Relaxed structures from a DFT study of Sc on Mo's site at the top of the slip by 1/2[1-11] on (110) in Mo (Im-3m)

They can include metastable forms and reference structures, such as a clean host or a free molecule. Learned potentials proposed many of the starting structures, and made any amorphous part.

A guest at one site (Mo119Sc), relaxed in r2SCAN with the slip held:
120
Lattice="7.2765 -5.1453 0 1.8191 10.2905 0 0.4548 -1.2863 22.4573" pbc="T T T"
Mo 5.458 -3.859 1.023
Mo 1.819 -1.285 1.022
Mo 4.548 -1.287 1.024
Mo 7.278 -1.286 1.022
Mo 0.909 1.286 1.024
Mo 3.639 1.287 1.023
Mo 6.367 1.285 1.027
Mo 2.728 3.859 1.023
Mo 5.458 3.86 1.019
Mo 8.186 3.858 1.022
Mo 1.819 6.432 1.018
Mo 4.547 6.431 1.026
Mo 3.639 -2.571 3.245
Mo 6.366 -2.573 3.249
Mo 2.728 0 3.249
Mo 5.458 0 3.245
Mo 7.276 2.572 3.244
Mo 3.64 5.146 3.245
Mo 7.278 -5.145 3.251
Mo 8.188 -0.002 3.253
Mo 1.818 2.573 3.251
Mo 4.544 2.574 3.251
Mo 6.37 5.143 3.252
Mo 2.726 7.719 3.253
Mo 5.457 -3.857 5.471
Mo 1.827 -1.289 5.471
Mo 4.548 -1.286 5.478
Mo 7.269 -1.284 5.471
Mo 0.909 1.287 5.474
Mo 3.639 1.285 5.47
Mo 6.366 1.291 5.472
Mo 2.722 3.853 5.484
Mo 5.458 3.859 5.479
Mo 8.193 3.864 5.485
Mo 1.819 6.431 5.474
Mo 4.548 6.427 5.473
Mo 7.273 -5.169 7.677
Mo 3.652 -2.577 7.677
Mo 6.374 -2.58 7.711
Mo 2.722 0.009 7.709
Mo 5.444 0.004 7.677
Mo 8.175 0.008 7.694
Mo 1.823 2.595 7.678
Mo 4.545 2.576 7.693
Mo 7.273 2.563 7.693
Mo 6.37 5.142 7.693
Mo 3.641 5.155 7.694
Mo 2.74 7.709 7.694
Mo 1.86 -1.401 9.912
Mo 4.547 -1.284 9.905
Mo 7.236 -1.172 9.913
Mo 6.353 1.305 9.909
Mo 8.191 3.836 9.919
Mo 2.723 3.88 9.92
Mo 5.458 3.859 9.916
Mo 1.819 6.429 9.936
Mo 4.561 6.415 9.91
Mo 5.397 -3.867 9.958
Sc 0.912 1.286 9.994
Mo 3.699 1.295 9.955
Mo 3.18 -1.262 12.345
Mo 5.915 -1.31 12.346
Mo 1.379 3.843 12.347
Mo 4.099 3.851 12.347
Mo 6.817 3.865 12.349
Mo 2.258 9.022 12.347
Mo 6.789 -3.85 12.419
Mo 2.306 1.282 12.419
Mo 5.029 1.287 12.377
Mo 7.728 1.269 12.353
Mo 3.187 6.448 12.352
Mo 5.887 6.428 12.376
Mo 4.993 -2.562 14.587
Mo 7.727 -2.566 14.595
Mo 1.368 -0.006 14.595
Mo 4.103 -0.009 14.585
Mo 6.831 -0.006 14.581
Mo 3.183 2.574 14.581
Mo 5.916 2.575 14.58
Mo 8.638 2.574 14.573
Mo 2.277 5.142 14.573
Mo 4.998 5.143 14.582
Mo 7.732 5.144 14.58
Mo 4.084 7.724 14.579
Mo 6.819 -3.857 16.803
Mo 3.183 -1.286 16.807
Mo 5.911 -1.286 16.806
Mo 2.276 1.285 16.802
Mo 5.003 1.286 16.8
Mo 7.733 1.285 16.797
Mo 1.369 3.857 16.802
Mo 4.095 3.86 16.802
Mo 6.822 3.858 16.802
Mo 3.181 6.433 16.798
Mo 5.911 6.432 16.799
Mo 2.27 9.006 16.8
Mo 5.002 -2.573 19.03
Mo 7.733 -2.572 19.028
Mo 1.363 -0.001 19.03
Mo 4.093 0 19.029
Mo 6.822 0 19.028
Mo 3.185 2.573 19.031
Mo 5.914 2.573 19.027
Mo 8.641 2.571 19.03
Mo 2.274 5.147 19.029
Mo 5.001 5.145 19.029
Mo 7.73 5.146 19.029
Mo 4.092 7.717 19.027
Mo 6.821 -3.859 21.255
Mo 3.183 -1.287 21.255
Mo 5.913 -1.285 21.253
Mo 2.275 1.287 21.254
Mo 5.004 1.286 21.256
Mo 7.731 1.288 21.252
Mo 1.364 3.859 21.255
Mo 4.094 3.858 21.252
Mo 6.82 3.858 21.254
Mo 3.184 6.43 21.256
Mo 5.911 6.432 21.254
Mo 2.274 9.005 21.252

A guest at one site (Mo119Sc), relaxed in r2SCAN with the slip held:
120
Lattice="7.2765 -5.1453 0 1.8191 10.2905 0 0.4548 -1.2863 22.4573" pbc="T T T"
Mo 5.457 -3.859 1.021
Mo 1.82 -1.286 1.02
Mo 4.547 -1.288 1.018
Mo 7.28 -1.289 1.025
Mo 0.91 1.286 1.023
Mo 3.636 1.289 1.025
Mo 6.366 1.284 1.017
Mo 2.729 3.861 1.017
Mo 5.461 3.857 1.024
Mo 8.185 3.859 1.023
Mo 1.816 6.435 1.025
Mo 4.547 6.433 1.017
Mo 7.277 -5.145 3.242
Mo 3.638 -2.572 3.247
Mo 6.362 -2.57 3.241
Mo 2.734 -0.005 3.24
Mo 5.461 0.002 3.247
Mo 3.636 5.143 3.246
Mo 6.362 5.149 3.241
Mo 2.733 7.715 3.241
Mo 8.186 0 3.252
Mo 1.817 2.567 3.26
Mo 4.547 2.573 3.251
Mo 7.279 2.578 3.26
Mo 0.928 1.309 5.437
Mo 8.168 3.836 5.438
Mo 5.459 -3.86 5.481
Mo 1.817 -1.285 5.482
Mo 4.548 -1.291 5.463
Mo 7.273 -1.28 5.477
Mo 3.649 1.282 5.475
Mo 6.359 1.276 5.478
Mo 2.736 3.869 5.478
Mo 5.447 3.863 5.475
Mo 1.823 6.425 5.477
Mo 4.547 6.436 5.463
Sc 7.277 -5.145 7.712
Mo 3.638 -2.573 7.707
Mo 6.349 -2.527 7.706
Mo 2.778 -0.003 7.701
Mo 5.453 -0.011 7.7
Mo 8.186 0 7.701
Mo 1.825 2.577 7.697
Mo 4.548 2.573 7.698
Mo 7.271 2.568 7.696
Mo 6.318 5.149 7.7
Mo 3.643 5.156 7.702
Mo 2.745 7.672 7.707
Mo 5.463 -3.865 9.93
Mo 1.812 -1.283 9.93
Mo 4.55 -1.298 9.949
Mo 7.279 -1.29 9.92
Mo 3.654 1.271 9.918
Mo 6.355 1.283 9.914
Mo 2.741 3.866 9.916
Mo 5.441 3.871 9.919
Mo 1.814 6.434 9.92
Mo 4.546 6.442 9.95
Mo 0.941 1.301 9.998
Mo 8.158 3.849 9.999
Mo 4.999 1.281 12.343
Mo 7.74 1.287 12.345
Mo 1.356 3.857 12.343
Mo 4.098 3.864 12.347
Mo 6.804 -3.871 12.386
Mo 3.177 -1.288 12.366
Mo 5.909 -1.277 12.362
Mo 2.268 1.308 12.367
Mo 6.828 3.837 12.367
Mo 3.186 6.423 12.36
Mo 5.92 6.434 12.37
Mo 2.29 9.016 12.39
Mo 5 -2.572 14.583
Mo 7.728 -2.571 14.582
Mo 1.365 -0.001 14.586
Mo 4.091 0.001 14.578
Mo 6.822 0.001 14.574
Mo 3.183 2.573 14.573
Mo 5.913 2.572 14.575
Mo 8.645 2.572 14.581
Mo 2.274 5.144 14.575
Mo 5.004 5.144 14.575
Mo 7.731 5.147 14.589
Mo 4.095 7.717 14.585
Mo 6.821 -3.86 16.801
Mo 3.183 -1.286 16.8
Mo 5.912 -1.284 16.8
Mo 2.275 1.289 16.801
Mo 5.002 1.286 16.797
Mo 7.731 1.285 16.8
Mo 1.364 3.859 16.797
Mo 4.094 3.859 16.799
Mo 6.82 3.856 16.798
Mo 3.184 6.429 16.797
Mo 5.912 6.432 16.803
Mo 2.275 9.004 16.804
Mo 5.003 -2.573 19.026
Mo 7.732 -2.57 19.029
Mo 1.364 -0.001 19.028
Mo 4.095 0.001 19.029
Mo 6.822 0 19.024
Mo 3.183 2.572 19.025
Mo 5.912 2.573 19.028
Mo 8.64 2.571 19.026
Mo 2.275 5.144 19.029
Mo 5.001 5.144 19.025
Mo 7.731 5.146 19.029
Mo 4.093 7.718 19.029
Mo 5.002 1.286 21.247
Mo 1.364 3.858 21.246
Mo 6.823 -3.859 21.251
Mo 3.184 -1.287 21.252
Mo 5.913 -1.285 21.255
Mo 2.275 1.286 21.251
Mo 7.732 1.287 21.251
Mo 4.093 3.859 21.256
Mo 6.821 3.858 21.251
Mo 3.182 6.431 21.251
Mo 5.913 6.432 21.253
Mo 2.274 9.005 21.253

A guest at one site (Mo119Sc), relaxed in r2SCAN with the slip held:
120
Lattice="7.2765 -5.1453 0 1.8191 10.2905 0 0.4548 -1.2863 22.4573" pbc="T T T"
Mo 5.452 -3.855 1.013
Mo 1.825 -1.289 1.013
Mo 4.547 -1.286 1.02
Mo 7.271 -1.283 1.013
Mo 0.91 1.286 1.015
Mo 3.644 1.282 1.013
Mo 6.369 1.289 1.02
Mo 2.725 3.853 1.032
Mo 5.457 3.859 1.024
Mo 8.189 3.864 1.032
Mo 1.819 6.432 1.025
Mo 4.546 6.429 1.021
Mo 7.259 -5.169 3.211
Mo 3.639 -2.569 3.235
Mo 5.456 -0.003 3.235
Mo 1.836 2.597 3.211
Mo 4.555 2.571 3.25
Mo 6.371 -2.575 3.252
Mo 2.725 0.002 3.253
Mo 8.182 0.007 3.252
Mo 7.268 2.562 3.253
Mo 6.359 5.147 3.25
Mo 3.647 5.156 3.253
Mo 2.733 7.711 3.252
Mo 5.405 -3.853 5.48
Mo 1.839 -1.331 5.484
Mo 4.548 -1.287 5.484
Mo 7.256 -1.241 5.485
Sc 0.909 1.287 5.488
Mo 3.69 1.28 5.48
Mo 6.36 1.277 5.481
Mo 2.734 3.863 5.482
Mo 5.457 3.859 5.483
Mo 8.182 3.854 5.482
Mo 1.819 6.432 5.48
Mo 4.554 6.441 5.481
Mo 3.636 -2.569 7.725
Mo 6.369 -2.578 7.712
Mo 2.727 0.005 7.711
Mo 5.459 -0.003 7.724
Mo 8.18 0.006 7.706
Mo 4.561 2.569 7.707
Mo 7.269 2.562 7.702
Mo 3.645 5.155 7.702
Mo 6.354 5.15 7.707
Mo 2.735 7.711 7.705
Mo 7.256 -5.164 7.753
Mo 1.84 2.591 7.753
Mo 1.821 -1.282 9.941
Mo 4.549 -1.288 9.93
Mo 7.275 -1.289 9.94
Mo 3.652 1.275 9.95
Mo 6.374 1.284 9.933
Mo 2.725 3.855 9.901
Mo 5.457 3.86 9.918
Mo 8.19 3.863 9.9
Mo 1.819 6.433 9.921
Mo 4.541 6.433 9.932
Mo 5.444 -3.848 9.951
Mo 0.909 1.285 9.951
Mo 4.094 3.85 12.344
Mo 1.366 3.863 12.346
Mo 6.823 3.867 12.346
Mo 2.273 9.002 12.345
Mo 6.822 -3.857 12.372
Mo 3.187 -1.283 12.366
Mo 5.906 -1.289 12.363
Mo 2.275 1.286 12.367
Mo 5.005 1.292 12.37
Mo 7.73 1.286 12.356
Mo 3.184 6.431 12.356
Mo 5.909 6.425 12.368
Mo 5.002 -2.571 14.581
Mo 7.733 -2.573 14.576
Mo 1.363 -0.001 14.58
Mo 4.093 -0.001 14.579
Mo 6.825 -0.003 14.578
Mo 3.182 2.575 14.578
Mo 5.912 2.573 14.574
Mo 8.638 2.573 14.574
Mo 2.276 5.144 14.573
Mo 5.003 5.146 14.576
Mo 7.733 5.143 14.575
Mo 4.09 7.721 14.574
Mo 6.822 -3.859 16.798
Mo 3.183 -1.287 16.799
Mo 5.913 -1.286 16.797
Mo 2.274 1.286 16.797
Mo 5.005 1.287 16.798
Mo 7.732 1.287 16.793
Mo 1.365 3.86 16.799
Mo 4.092 3.857 16.794
Mo 6.821 3.859 16.798
Mo 3.184 6.431 16.797
Mo 5.91 6.43 16.795
Mo 2.274 9.004 16.795
Mo 5.003 -2.573 19.026
Mo 7.732 -2.572 19.024
Mo 1.363 0 19.025
Mo 4.093 0 19.024
Mo 6.822 0 19.028
Mo 3.184 2.573 19.025
Mo 5.912 2.573 19.02
Mo 8.641 2.572 19.024
Mo 2.274 5.146 19.019
Mo 5.002 5.145 19.028
Mo 7.731 5.144 19.023
Mo 4.092 7.718 19.024
Mo 6.822 -3.859 21.25
Mo 3.184 -1.286 21.249
Mo 5.912 -1.287 21.245
Mo 7.73 1.284 21.246
Mo 4.093 3.861 21.246
Mo 5.912 6.433 21.245
Mo 2.274 1.286 21.253
Mo 5 1.288 21.254
Mo 1.368 3.857 21.254
Mo 6.825 3.857 21.253
Mo 3.181 6.434 21.254
Mo 2.273 9.004 21.253

A guest at one site (Mo119Sc), relaxed in r2SCAN with the slip held:
120
Lattice="7.2765 -5.1453 0 1.8191 10.2905 0 0.4548 -1.2863 22.4573" pbc="T T T"
Mo 5.46 -3.861 1.022
Mo 1.817 -1.285 1.022
Mo 4.546 -1.29 1.007
Mo 7.272 -1.279 1.023
Mo 0.926 1.31 0.981
Mo 3.645 1.285 1.022
Mo 6.358 1.276 1.024
Mo 8.17 3.835 0.982
Mo 2.737 3.87 1.024
Mo 5.45 3.86 1.022
Mo 1.824 6.424 1.023
Mo 4.549 6.435 1.007
Sc 7.276 -5.145 3.255
Mo 3.638 -2.573 3.253
Mo 6.347 -2.527 3.254
Mo 2.779 -0.005 3.252
Mo 5.449 -0.009 3.254
Mo 8.186 0 3.253
Mo 1.823 2.577 3.254
Mo 4.548 2.573 3.254
Mo 7.272 2.568 3.254
Mo 3.646 5.154 3.254
Mo 6.317 5.151 3.251
Mo 2.749 7.672 3.253
Mo 5.46 -3.861 5.486
Mo 1.817 -1.284 5.486
Mo 4.547 -1.29 5.501
Mo 7.271 -1.279 5.485
Mo 0.928 1.311 5.524
Mo 3.646 1.285 5.486
Mo 6.359 1.275 5.483
Mo 8.167 3.835 5.524
Mo 2.737 3.871 5.483
Mo 5.45 3.86 5.486
Mo 1.824 6.425 5.485
Mo 4.549 6.435 5.501
Mo 7.277 -5.145 7.716
Mo 3.638 -2.573 7.714
Mo 6.363 -2.569 7.718
Mo 2.734 -0.005 7.717
Mo 5.457 0.002 7.711
Mo 8.186 0 7.706
Mo 1.816 2.569 7.698
Mo 4.548 2.573 7.706
Mo 7.28 2.576 7.697
Mo 3.637 5.143 7.71
Mo 6.361 5.151 7.717
Mo 2.733 7.714 7.717
Mo 5.457 -3.858 9.929
Mo 1.818 -1.288 9.929
Mo 4.55 -1.288 9.936
Mo 7.28 -1.286 9.923
Mo 0.91 1.291 9.925
Mo 3.633 1.294 9.925
Mo 6.365 1.286 9.939
Mo 2.731 3.861 9.937
Mo 5.463 3.85 9.923
Mo 8.186 3.855 9.925
Mo 1.815 6.433 9.923
Mo 4.545 6.432 9.936
Mo 6.825 -3.862 12.354
Mo 3.181 -1.289 12.356
Mo 5.916 -1.284 12.357
Mo 2.279 1.284 12.358
Mo 5.004 1.279 12.358
Mo 7.731 1.29 12.364
Mo 1.363 3.854 12.359
Mo 4.092 3.865 12.36
Mo 6.818 3.862 12.352
Mo 3.179 6.428 12.354
Mo 5.913 6.437 12.357
Mo 2.272 9.006 12.356
Mo 5.004 -2.573 14.573
Mo 7.733 -2.572 14.577
Mo 1.365 -0.001 14.574
Mo 4.095 -0.001 14.577
Mo 6.823 0 14.574
Mo 3.184 2.571 14.574
Mo 5.911 2.574 14.578
Mo 8.638 2.573 14.574
Mo 2.274 5.145 14.579
Mo 5.002 5.145 14.573
Mo 7.731 5.147 14.575
Mo 4.092 7.718 14.575
Mo 6.823 -3.86 16.793
Mo 3.184 -1.286 16.793
Mo 5.913 -1.286 16.799
Mo 2.275 1.286 16.795
Mo 5.003 1.285 16.79
Mo 7.731 1.287 16.796
Mo 1.365 3.858 16.79
Mo 4.092 3.86 16.799
Mo 6.821 3.858 16.793
Mo 3.182 6.432 16.793
Mo 5.912 6.432 16.796
Mo 2.273 9.005 16.794
Mo 5.002 -2.574 19.018
Mo 7.734 -2.575 19.027
Mo 1.365 0 19.025
Mo 4.091 0.002 19.026
Mo 6.82 -0.002 19.019
Mo 3.184 2.574 19.019
Mo 5.915 2.571 19.027
Mo 8.64 2.573 19.025
Mo 2.271 5.148 19.027
Mo 5.002 5.146 19.018
Mo 7.731 5.145 19.021
Mo 4.094 7.718 19.022
Mo 6.816 -3.856 21.242
Mo 3.189 -1.29 21.241
Mo 5.914 -1.283 21.249
Mo 4.091 3.857 21.249
Mo 6.817 3.863 21.242
Mo 3.189 6.428 21.241
Mo 5.912 6.432 21.247
Mo 2.274 9.004 21.243
Mo 2.271 1.282 21.261
Mo 5.002 1.286 21.252
Mo 7.735 1.291 21.261
Mo 1.365 3.859 21.253

A guest at one site (Mo119Sc), relaxed in r2SCAN with the slip held:
120
Lattice="7.2765 -5.1453 0 1.8191 10.2905 0 0.4548 -1.2863 22.4573" pbc="T T T"
Mo 5.407 -3.855 1.025
Mo 1.839 -1.332 1.025
Mo 4.548 -1.286 1.025
Mo 7.255 -1.24 1.026
Sc 0.91 1.287 1.023
Mo 3.688 1.282 1.025
Mo 6.359 1.277 1.025
Mo 2.733 3.865 1.026
Mo 5.457 3.859 1.026
Mo 8.183 3.853 1.026
Mo 1.819 6.431 1.025
Mo 4.556 6.441 1.025
Mo 7.259 -5.169 3.296
Mo 3.64 -2.57 3.271
Mo 6.37 -2.574 3.256
Mo 2.726 0.001 3.256
Mo 5.456 -0.003 3.271
Mo 8.181 0.007 3.256
Mo 1.837 2.597 3.295
Mo 4.555 2.571 3.257
Mo 7.268 2.561 3.254
Mo 6.36 5.147 3.256
Mo 3.646 5.157 3.254
Mo 2.733 7.71 3.256
Mo 5.453 -3.855 5.495
Mo 1.824 -1.289 5.495
Mo 4.548 -1.287 5.491
Mo 7.272 -1.283 5.495
Mo 0.909 1.286 5.493
Mo 3.643 1.283 5.495
Mo 6.368 1.29 5.489
Mo 2.724 3.854 5.477
Mo 5.458 3.859 5.484
Mo 8.191 3.863 5.476
Mo 1.819 6.431 5.484
Mo 4.546 6.428 5.488
Mo 7.277 -5.146 7.707
Mo 3.638 -2.572 7.713
Mo 6.367 -2.573 7.71
Mo 2.728 0 7.71
Mo 5.457 0 7.714
Mo 8.188 -0.002 7.705
Mo 1.819 2.573 7.708
Mo 4.544 2.576 7.705
Mo 7.276 2.572 7.713
Mo 3.639 5.147 7.714
Mo 6.371 5.142 7.705
Mo 2.727 7.719 7.705
Mo 5.458 -3.859 9.926
Mo 1.818 -1.287 9.928
Mo 4.547 -1.287 9.925
Mo 7.278 -1.283 9.928
Mo 0.908 1.285 9.928
Mo 3.638 1.289 9.928
Mo 6.365 1.288 9.92
Mo 2.728 3.857 9.93
Mo 5.459 3.86 9.936
Mo 8.185 3.857 9.929
Mo 1.82 6.433 9.936
Mo 4.55 6.426 9.922
Mo 6.822 -3.859 12.354
Mo 3.184 -1.286 12.355
Mo 5.913 -1.288 12.352
Mo 2.275 1.287 12.354
Mo 5.005 1.286 12.355
Mo 7.732 1.283 12.353
Mo 1.364 3.858 12.359
Mo 4.091 3.86 12.355
Mo 6.822 3.86 12.361
Mo 3.183 6.433 12.359
Mo 5.91 6.431 12.35
Mo 2.273 9.006 12.354
Mo 5.003 -2.573 14.573
Mo 7.732 -2.573 14.572
Mo 1.364 0 14.573
Mo 4.094 0.001 14.571
Mo 6.822 0 14.576
Mo 3.183 2.572 14.573
Mo 5.912 2.572 14.568
Mo 8.641 2.572 14.574
Mo 2.274 5.146 14.569
Mo 5.002 5.145 14.577
Mo 7.731 5.145 14.571
Mo 4.093 7.718 14.572
Mo 6.821 -3.859 16.792
Mo 3.184 -1.286 16.791
Mo 5.912 -1.287 16.788
Mo 2.274 1.286 16.794
Mo 5 1.288 16.796
Mo 7.73 1.285 16.789
Mo 1.366 3.857 16.797
Mo 4.094 3.86 16.789
Mo 6.824 3.857 16.796
Mo 3.182 6.434 16.797
Mo 5.912 6.432 16.788
Mo 2.274 9.004 16.795
Mo 5.003 -2.573 19.019
Mo 7.726 -2.569 19.015
Mo 1.365 0 19.015
Mo 4.098 -0.004 19.014
Mo 6.824 0.003 19.022
Mo 3.179 2.568 19.032
Mo 5.912 2.572 19.025
Mo 8.645 2.577 19.033
Mo 2.274 5.145 19.026
Mo 5.001 5.142 19.022
Mo 7.726 5.149 19.014
Mo 4.098 7.714 19.015
Mo 3.182 -1.285 21.25
Mo 5.911 -1.289 21.236
Mo 2.291 1.311 21.211
Mo 5.913 6.435 21.236
Mo 2.256 8.979 21.21
Mo 6.824 -3.86 21.25
Mo 5.009 1.285 21.25
Mo 7.723 1.275 21.253
Mo 1.361 3.866 21.252
Mo 4.101 3.87 21.253
Mo 6.815 3.86 21.251
Mo 3.188 6.425 21.251
